Relaxed structures: amorphous Si60B26Sr14 oxide

A learned potential made each cell by melting and quenching, and DFT then relaxed it at 0 K.

A cell of the glass, with its volume free (B10O64Si22Sr5), relaxed in r2SCAN+rVV10:
101
Lattice="11.5607 0 0 0 11.5607 0 0 0 11.5607" pbc="T T T"
O 1.987 0.244 0.223
B 5.979 9.957 0.342
O 3.723 2.086 0.449
O 11.34 3.258 0.386
O 1.531 9.169 0.448
O 7.028 1.316 0.511
Si 0.927 10.679 0.58
O 9.75 9.022 0.895
O 6.362 6.023 1.479
O 6.489 10.429 1.572
O 4.969 3.774 1.775
Si 6.652 0.496 1.855
Si 4.266 2.33 1.944
Si 10.974 2.947 1.921
Sr 7.715 8.108 1.914
O 10.773 1.341 2.047
Sr 0.045 7.799 2.118
O 0.583 10.657 2.169
O 9.641 3.717 2.341
O 5.297 1.17 2.423
Si 6.06 4.781 2.428
O 7.914 0.633 2.828
O 7.355 3.882 2.798
O 0.665 3.381 2.865
O 9.56 7 3.05
Si 11.397 0.233 3.053
O 3.084 2.356 3.054
B 8.643 4.118 3.182
O 1.819 7.616 3.625
Si 1.656 2.473 3.787
O 5.308 5.277 3.806
O 10.167 11.045 3.781
O 0.934 1.011 3.972
Si 8.734 0.213 4.14
O 6.308 7.786 4.129
O 8.907 4.797 4.34
Si 9.512 6.307 4.479
Si 5.211 6.637 4.618
O 9.196 1.619 4.839
B 2.349 7.373 4.78
O 3.72 7.028 4.998
O 7.79 10.78 4.957
O 1.822 3.171 5.241
O 10.981 6.258 5.161
O 8.551 7.141 5.501
Si 7.075 7.703 5.656
O 1.707 7.351 6.042
O 5.965 6.537 6.113
O 10.925 3.077 6.237
Si 9.928 1.812 6.279
B 7.801 10.286 6.304
Si 0.349 6.547 6.445
O 6.927 9.073 6.449
Si 0.893 3.504 6.538
O 10.775 0.446 6.598
O 9.13 9.859 6.721
O 0.994 5.086 6.885
O 8.704 2.035 7.342
O 7.236 11.271 7.268
Si 10.276 10.71 7.492
Sr 3.85 5.94 7.576
O 11.114 7.248 7.627
O 1.551 2.748 7.811
O 11.387 9.706 8.001
Si 8.1 0.753 8.142
O 7.828 6.735 8.469
B 6.948 5.853 8.611
O 9.419 11.497 8.666
O 4.983 7.701 8.795
O 5.973 5.086 8.88
Sr 7.362 9.065 8.946
Si 11.131 8.264 8.96
B 1.095 2.542 9.086
O 4.816 10.028 9.149
O 11.313 2.5 9.346
B 4.437 8.723 9.427
O 7.279 1.116 9.488
O 1.156 8.382 9.499
O 3.732 0.466 9.833
O 3.083 5.476 9.8
O 9.825 9.091 9.773
O 0.73 5.115 9.976
B 10.982 5.619 10.043
O 10.713 6.922 10.016
O 1.986 2.334 10.09
B 4.565 10.998 10.098
O 10 4.643 10.186
B 1.907 5.696 10.371
O 3.568 8.51 10.516
Si 10.463 3.129 10.579
Si 2.013 8.186 10.815
Si 8.09 1.014 10.905
Si 2.86 1.3 10.923
O 9.229 2.147 10.894
Sr 5.09 6.269 10.982
O 8.578 11.028 11.123
Si 9.832 9.953 11.171
O 11.205 10.859 11.196
O 5.129 10.902 11.336
O 1.837 6.682 11.433
O 6.331 8.771 11.396

A cell of the glass, with its volume free (B10O64Si22Sr5), relaxed in r2SCAN+rVV10:
101
Lattice="11.3462 0 0 0 11.3462 0 0 0 11.3462" pbc="T T T"
O 10.525 4.417 0.181
O 4.722 10.379 0.211
B 3.124 1.576 0.362
O 2.023 1.011 0.844
Si 10.878 8.305 0.953
O 4.314 1.778 1.079
Si 2.359 7.66 1.484
O 9.48 8.466 1.7
Si 4.78 9.712 1.708
Sr 7.637 6.92 1.836
Sr 8.341 10.702 1.83
Si 10.755 4.462 1.857
O 0.887 8.283 1.912
O 3.409 8.842 1.89
O 6.215 9.052 1.904
O 10.919 2.821 2.042
O 0.849 5.101 2.019
O 2.814 6.37 2.265
Si 4.792 1.202 2.515
O 10.727 0.181 2.606
O 9.514 5.16 2.584
Sr 1.638 10.783 2.614
O 6.391 1.148 2.718
O 4.323 10.986 2.668
O 8.686 1.761 2.761
B 2.01 5.306 2.86
Si 10.28 1.654 2.969
O 2.854 4.117 2.95
Si 7.369 2.068 3.696
O 4.238 2.032 3.772
O 6.993 3.573 3.872
O 1.719 1.966 4.062
Si 2.997 3.017 4.069
O 7.123 7.254 4.149
O 1.545 5.667 4.21
B 6.709 8.495 4.375
O 7.584 9.637 4.386
O 10.535 2.012 4.566
Sr 8.387 5.171 4.749
O 5.397 8.841 4.747
O 7.669 1.301 5.113
Si 0.619 1.65 5.212
B 8.682 9.694 5.207
O 0.799 0.039 5.431
O 9.379 8.538 5.443
O 2.967 9.872 5.391
O 3.104 3.538 5.616
Si 1.495 6.236 5.665
O 0.298 7.322 5.783
O 9.099 10.844 5.797
Si 4.509 9.485 5.894
B 8.62 0.802 5.954
O 2.85 6.999 6.14
Si 1.9 10.651 6.367
Si 10.275 7.724 6.493
O 0.9 2.466 6.569
O 5.124 10.855 6.571
Si 2.02 3.633 6.825
O 1.23 5.044 6.76
O 9.454 6.354 6.817
O 9.149 1.438 7.028
O 9.426 3.83 6.964
O 2.746 0.39 7.214
O 4.306 8.482 7.175
B 3.28 7.574 7.29
O 1.12 9.668 7.361
B 9.572 2.57 7.694
Si 4.275 0.234 7.763
Si 9.384 5.139 7.92
O 10.465 8.56 7.863
B 11.294 9.629 8.08
O 4.737 1.698 8.233
O 2.754 3.462 8.247
O 7.863 5.21 8.533
O 2.731 7.288 8.517
O 10.08 2.63 8.897
O 10.963 10.584 8.991
O 10.416 5.528 9.114
O 4.228 10.618 9.051
Si 3.895 2.746 9.157
O 7.321 7.691 9.234
O 5.036 3.778 9.675
B 7.642 8.95 9.697
Si 7.438 6.171 9.751
O 6.654 9.881 9.835
Si 3.342 7.22 10.019
O 4.632 8.194 10.115
O 8.914 9.218 10.058
Si 5.054 9.756 10.114
B 4.958 5.036 10.158
O 3.771 5.675 10.256
O 3.096 2.065 10.38
Si 10.082 10.329 10.367
O 6.112 5.699 10.525
Si 10.179 5.76 10.703
Sr 11.288 1.998 10.836
O 8.576 6.098 10.918
O 9.55 0.276 11.094
O 2.319 7.59 11.195
O 10.965 6.991 11.33
O 11.172 9.579 11.329

A cell of the glass, with its volume free (B10O66Si23Sr5), relaxed in r2SCAN+rVV10:
104
Lattice="11.4696 0 0 0 11.4696 0 0 0 11.4696" pbc="T T T"
Si 1.664 8.559 0.049
O 9.102 1.566 0.161
O 1.865 4.577 0.247
Si 0.69 3.482 0.419
O 4.633 10.531 0.408
Si 3.072 10.976 0.613
O 3.716 6.237 0.831
O 7.983 3.712 0.935
O 1.292 7.191 0.887
O 2.195 9.709 1.11
Si 2.175 5.864 1.186
O 7.311 8.5 1.404
O 2.911 0.823 1.539
B 7.178 4.69 1.472
O 7.693 5.929 1.605
O 5.904 4.403 1.857
O 10.921 0.325 2.015
O 4.173 2.805 2.034
O 0.263 3.514 2.019
B 3.887 1.458 2.235
B 5.414 3.268 2.415
Si 7.372 7.264 2.468
Sr 8.954 1.796 2.576
O 1.655 5.392 2.699
B 0.549 4.54 2.887
O 4.64 0.733 3.067
O 6.2 2.581 3.328
O 6.003 7.162 3.285
O 9.961 9.763 3.306
O 8.685 7.469 3.416
Si 11.008 11.018 3.369
O 5.292 9.425 3.506
B 4.946 8.054 3.573
O 6.758 0.358 3.949
B 5.657 1.319 3.869
O 3.745 7.617 3.88
O 0.912 10.392 3.941
O 11.271 4.805 3.996
O 9.126 3.585 4.173
Si 9.022 8.837 4.201
Si 6.246 10.326 4.432
O 10.43 0.67 4.489
O 7.646 9.563 4.576
B 10.115 4.306 4.659
Sr 1.952 6.947 5.028
O 5.078 1.595 5.229
O 2.927 11.266 5.226
Si 1.567 10.419 5.43
O 9.68 8.58 5.679
O 5.418 10.595 5.833
Si 4.298 0.307 5.903
Sr 7.264 2.956 5.881
Si 10.838 0.952 6.046
O 10.165 4.612 6.046
O 1.628 9.022 6.188
O 0.041 2.404 6.278
O 6.586 5.01 6.448
O 0.485 11.295 6.37
O 7.338 7.634 6.538
O 1.285 4.698 6.622
O 9.452 0.882 6.883
Si 11.349 3.894 6.885
Si 8.558 8.619 6.884
O 3.249 3.43 7.135
B 2.57 4.597 7.124
O 8.041 10.122 7.164
Si 6.663 6.336 7.274
O 3.803 0.789 7.372
O 3.133 5.803 7.415
O 5.194 6.88 7.767
Si 8.643 11.398 7.988
Si 3.768 2.233 8.093
O 9.401 8.042 8.172
B 4.147 6.217 8.288
O 7.404 0.951 8.352
Sr 0.262 9.713 8.351
O 5.323 2.497 8.491
O 11.027 3.93 8.458
O 7.557 6.174 8.648
O 0.554 0.602 9.142
O 9.571 10.836 9.113
O 2.775 2.238 9.35
Si 8.763 7.023 9.289
Si 6.223 1.444 9.353
O 3.984 5.994 9.625
Si 10.151 4.409 9.737
O 9.944 6.007 9.7
O 8.755 3.593 9.801
O 5.307 0.238 9.911
Si 1.702 1.215 10.019
O 8.229 7.892 10.532
O 6.735 2.241 10.646
O 3.022 8.165 10.641
O 0.468 9.096 10.638
O 2.517 11.42 10.637
O 6.64 9.962 10.756
Si 4.124 6.996 10.91
B 5.511 10.734 10.856
O 5.633 7.535 11.035
Si 8.207 2.745 11.093
O 10.888 4.07 11.113
Sr 10.652 11.267 11.179
O 1.048 2.037 11.305
Si 6.933 8.462 11.306

A cell of the glass, with its volume free (B8O62Si22Sr6), relaxed in r2SCAN+rVV10:
98
Lattice="11.0698 0 0 0 11.0698 0 0 0 11.0698" pbc="T T T"
O 0.157 0.01 0.149
Sr 1.904 1.545 0.278
O 1.147 6.982 0.347
O 3.897 11.053 0.252
O 5.013 4.758 0.524
O 5.967 7.192 0.638
Si 5.894 8.826 0.811
O 8.568 10.874 0.779
O 10.351 5.291 1.116
O 1.173 3.815 1.427
B 10.765 3.966 1.356
O 9.985 2.975 1.638
Si 0.21 6.553 1.562
O 4.546 9.14 1.622
B 3.96 10.503 1.632
O 7.211 9.141 1.736
O 4.587 2.529 1.771
B 8.334 9.978 1.762
Si 4.841 4.121 2.008
O 2.563 10.508 2.037
O 10.445 7.825 2.05
B 5.398 1.524 2.338
O 4.876 0.245 2.44
Si 1.828 4.564 2.726
O 3.433 4.695 2.672
O 6.613 1.772 2.85
O 1.139 6.027 2.816
O 9.11 9.834 2.884
O 5.964 4.604 3.039
Sr 8.277 3.485 3.218
O 1.091 1.181 3.33
Sr 6.628 7.015 3.338
Si 10.287 8.808 3.328
Si 1.738 10.724 3.381
O 0.566 9.636 3.645
O 8.682 5.953 3.789
O 1.487 3.732 4.071
Si 0.902 2.285 4.52
Sr 6.271 0.148 4.631
O 9.885 7.885 4.626
O 2.787 10.733 4.619
B 9.499 6.509 4.679
O 4.324 1.886 4.875
O 10.416 2.462 4.915
O 6.76 8.825 5.234
O 8.728 0.446 5.336
Sr 4.494 4.3 5.34
O 5.359 6.573 5.422
Si 3.195 0.977 5.514
O 1.788 1.794 5.789
O 9.954 5.739 5.751
Si 9.357 1.754 5.948
O 8.222 2.976 6.11
Si 5.795 7.917 6.16
O 0.957 7.035 6.662
O 4.539 8.807 6.676
O 3.696 0.298 6.902
Si 10.994 5.808 6.976
Sr 8.355 9.854 6.987
O 6.493 0.365 7.104
O 2.023 9.415 7.079
O 0.674 4.432 7.276
O 10.017 1.496 7.429
O 3.087 4.14 7.426
O 7.124 4.979 7.407
Si 3.549 9.839 7.393
O 6.737 7.592 7.527
O 4.895 2.633 7.557
Si 7.935 3.595 7.609
Si 1.11 8.263 7.693
O 10.725 8.969 8.033
Si 5.98 1.49 8.093
B 3.755 3.125 8.1
O 10.231 6.282 8.335
O 9.31 3.777 8.437
Si 6.895 6.239 8.413
O 7.168 2.515 8.506
Si 1.711 3.914 8.517
Si 10.133 2.412 8.806
O 3.825 9.864 8.977
O 1.783 7.757 9.055
O 0.584 2.811 9.183
O 2.978 2.776 9.169
O 5.608 5.941 9.325
B 9.425 6.804 9.268
B 10.072 9.039 9.259
O 8.133 6.402 9.436
O 5.399 0.908 9.474
O 9.405 10.197 9.49
O 1.781 5.152 9.593
O 9.452 1.623 10.034
O 9.819 7.916 9.998
Si 4.76 10.63 10.04
Si 2.065 6.628 10.16
O 5.95 9.586 10.463
O 3.585 6.797 10.67
Si 9.74 0.186 10.759
Si 5.04 6.162 10.82

A cell of the glass, with its volume free (B10O64Si22Sr5), relaxed in r2SCAN+rVV10:
101
Lattice="11.22 0 0 0 11.22 0 0 0 11.22" pbc="T T T"
B 10.052 7.808 0.009
B 1.118 8.692 0.237
B 3.057 10.196 0.232
O 3.051 0.341 0.492
O 10.868 1.898 0.452
O 3.809 2.816 0.472
O 1.822 7.412 0.51
O 4.364 7.026 0.73
Si 5.441 8.283 0.708
O 4.069 9.451 0.782
Si 2.923 4.092 0.867
O 6.749 7.08 0.881
O 1.37 3.646 1.14
O 9.545 8.296 1.209
Si 3.933 1.401 1.329
Sr 7.308 2.367 1.261
O 8.432 5.137 1.467
O 0.806 9.2 1.64
O 5.434 1.14 1.686
Si 7.037 5.91 1.927
O 5.926 4.663 2.043
O 3.521 4.758 2.22
O 5.82 8.805 2.27
Si 10.621 8.819 2.324
O 9.003 1.426 2.717
O 3.054 1.78 2.718
B 4.749 4.397 2.71
O 7.454 10.478 2.742
Sr 3.114 8.58 2.914
B 6.799 9.319 3.029
O 10.055 10.133 3.083
Sr 10.983 2.842 3.221
O 10.833 7.568 3.314
Si 8.841 11.181 3.29
O 7.122 6.302 3.501
O 4.714 3.623 3.852
O 10.542 4.966 4.044
Si 3.551 2.48 4.088
O 2.344 6.768 4.261
O 7.105 8.738 4.287
Si 10.479 6.47 4.472
O 4.261 10.082 4.539
Si 7.537 7.215 4.761
O 8.655 0.048 4.924
O 2.211 3.019 4.858
B 1.461 7.475 4.943
O 1.49 8.866 4.983
O 4.259 1.415 5.078
O 9.084 7.033 5.1
O 0.069 2.051 5.431
Si 3.562 11.191 5.419
O 1.947 0.064 5.454
O 0.405 6.837 5.638
B 1.224 2.436 5.843
Sr 6.302 10.595 5.8
Sr 2.261 5.198 6.114
Si 1.178 9.98 6.108
O 6.793 6.899 6.163
O 10.844 10.291 6.262
Si 9.362 10.866 6.327
O 3.531 7.059 6.82
O 8.364 9.625 6.797
O 4.041 11.036 6.993
O 1.681 2.707 7.152
O 9.016 0.826 7.327
O 1.907 9.636 7.521
Si 7.09 6.562 7.737
O 7.655 5.029 7.892
O 3.809 4.904 8.187
Si 4.094 6.563 8.188
O 6.188 9.599 8.222
Si 3.039 10.577 8.227
Si 7.826 9.315 8.318
O 8.044 7.71 8.433
O 5.684 6.693 8.501
Si 2.155 2.23 8.64
O 7.786 2.325 8.741
O 2.21 0.629 8.783
O 3.712 2.656 8.825
B 4.416 3.812 8.761
Si 8.766 0.952 8.981
Si 7.302 3.845 8.98
O 5.704 3.823 9.206
O 8.365 10.525 9.236
O 4.1 9.966 9.297
O 10.372 1.218 9.415
B 5.38 9.474 9.365
O 3.352 7.222 9.476
O 1.251 2.998 9.759
O 7.967 4.363 10.374
O 5.952 8.9 10.462
B 10.002 1.372 10.734
O 9.417 6.698 10.679
O 11.144 8.363 10.676
O 8.656 1.193 10.838
O 1.952 9.676 10.833
O 2.911 5.149 10.892
O 10.476 4.367 11.036
Si 3.076 6.77 10.994
Si 0.404 3.236 11.107
Si 9.097 5.217 11.175

A cell of the glass, with its volume free (B10O64Si22Sr5), relaxed in r2SCAN+rVV10:
101
Lattice="11.0638 0 0 0 11.0638 0 0 0 11.0638" pbc="T T T"
O 1.721 2.433 0.04
O 5.019 9.406 0.184
O 5.734 4.305 0.312
O 1.052 6.846 0.635
Si 8.829 5.693 0.685
B 4.714 7.982 0.676
Si 0.681 8.433 0.696
Sr 3.334 0.3 0.845
O 7.612 2.533 0.828
Si 6.02 2.819 0.847
O 2.969 4.616 0.795
O 10.256 1.92 0.914
O 5.965 7.213 0.866
O 9.413 4.357 1.392
O 1.904 9.223 1.399
O 10.403 8.741 1.52
Si 9.05 2.775 1.564
O 8.308 6.735 1.77
O 4.127 8.101 1.981
B 2.676 4.534 2.117
Si 6.917 7.541 2.132
O 5.212 2.625 2.245
O 7.087 9.131 2.205
O 2.028 3.417 2.594
B 7.741 10.236 2.58
Si 2.884 8.781 2.661
B 10.1 9.352 2.704
O 9.097 10.262 2.743
O 7.091 0.359 2.824
O 3.034 5.533 2.97
O 8.78 2.442 3.117
O 3.162 10.249 3.285
O 6.479 7.063 3.607
Si 5.283 3.113 3.838
O 2.192 7.833 3.75
O 10.829 9.113 3.822
Si 7.729 1.446 3.878
O 5.78 4.635 3.891
O 1.929 1.271 4.069
Si 2.216 2.845 4.115
O 0.676 5.715 4.178
Si 2.203 6.274 4.153
O 3.792 3.066 4.449
O 6.456 2.227 4.511
Si 2.823 0.033 4.705
Si 6.361 5.902 4.712
O 8.594 0.731 5.02
O 1.047 3.517 5.044
B 0.296 4.677 5.002
O 9.57 7.342 5.199
Si 10.507 8.642 5.338
O 4.16 0.379 5.417
O 7.776 5.49 5.366
O 7.154 9.507 5.45
O 2.791 5.972 5.606
O 1.636 10.356 5.58
O 10.259 4.789 5.794
O 5.355 6.343 5.915
Si 9.158 6.021 6.034
Si 8.235 10.51 5.956
O 0.752 8.269 6.205
B 1.917 9.071 6.158
O 9.7 9.78 6.206
O 3.109 8.712 6.517
Si 4.005 5.795 6.657
Sr 5.165 9.779 6.72
Sr 0.154 1.241 7.006
O 4.147 4.222 6.988
O 8.924 2.227 7.333
O 2.212 2.305 7.327
O 7.805 0.089 7.425
O 9.091 6.282 7.607
B 8.036 1.41 7.854
Si 3.436 3.077 7.915
O 3.739 6.558 8.061
O 4.664 2.079 8.344
O 10.848 10.504 8.635
Sr 9.27 4.104 8.739
Sr 9.274 8.554 8.69
O 7.222 1.853 8.942
O 5.52 8.319 8.883
O 5.492 10.846 9.177
Si 5.715 1.379 9.295
O 3.076 3.885 9.324
Si 4.659 6.98 9.309
O 10.761 2.335 9.376
O 5.729 5.762 9.498
B 0.329 10.273 9.798
Si 6.049 9.478 9.963
O 7.606 9.399 10.123
O 0.444 8.93 10.236
O 0.813 4.838 10.396
Si 2.181 3.938 10.625
B 6.347 5.201 10.55
O 7.741 5.295 10.608
O 0.778 0.172 10.727
Si 0.249 1.751 10.72
O 3.913 7.33 10.695
O 10.033 6.239 10.776
O 5.342 1.726 10.885
B 0.324 5.964 10.968
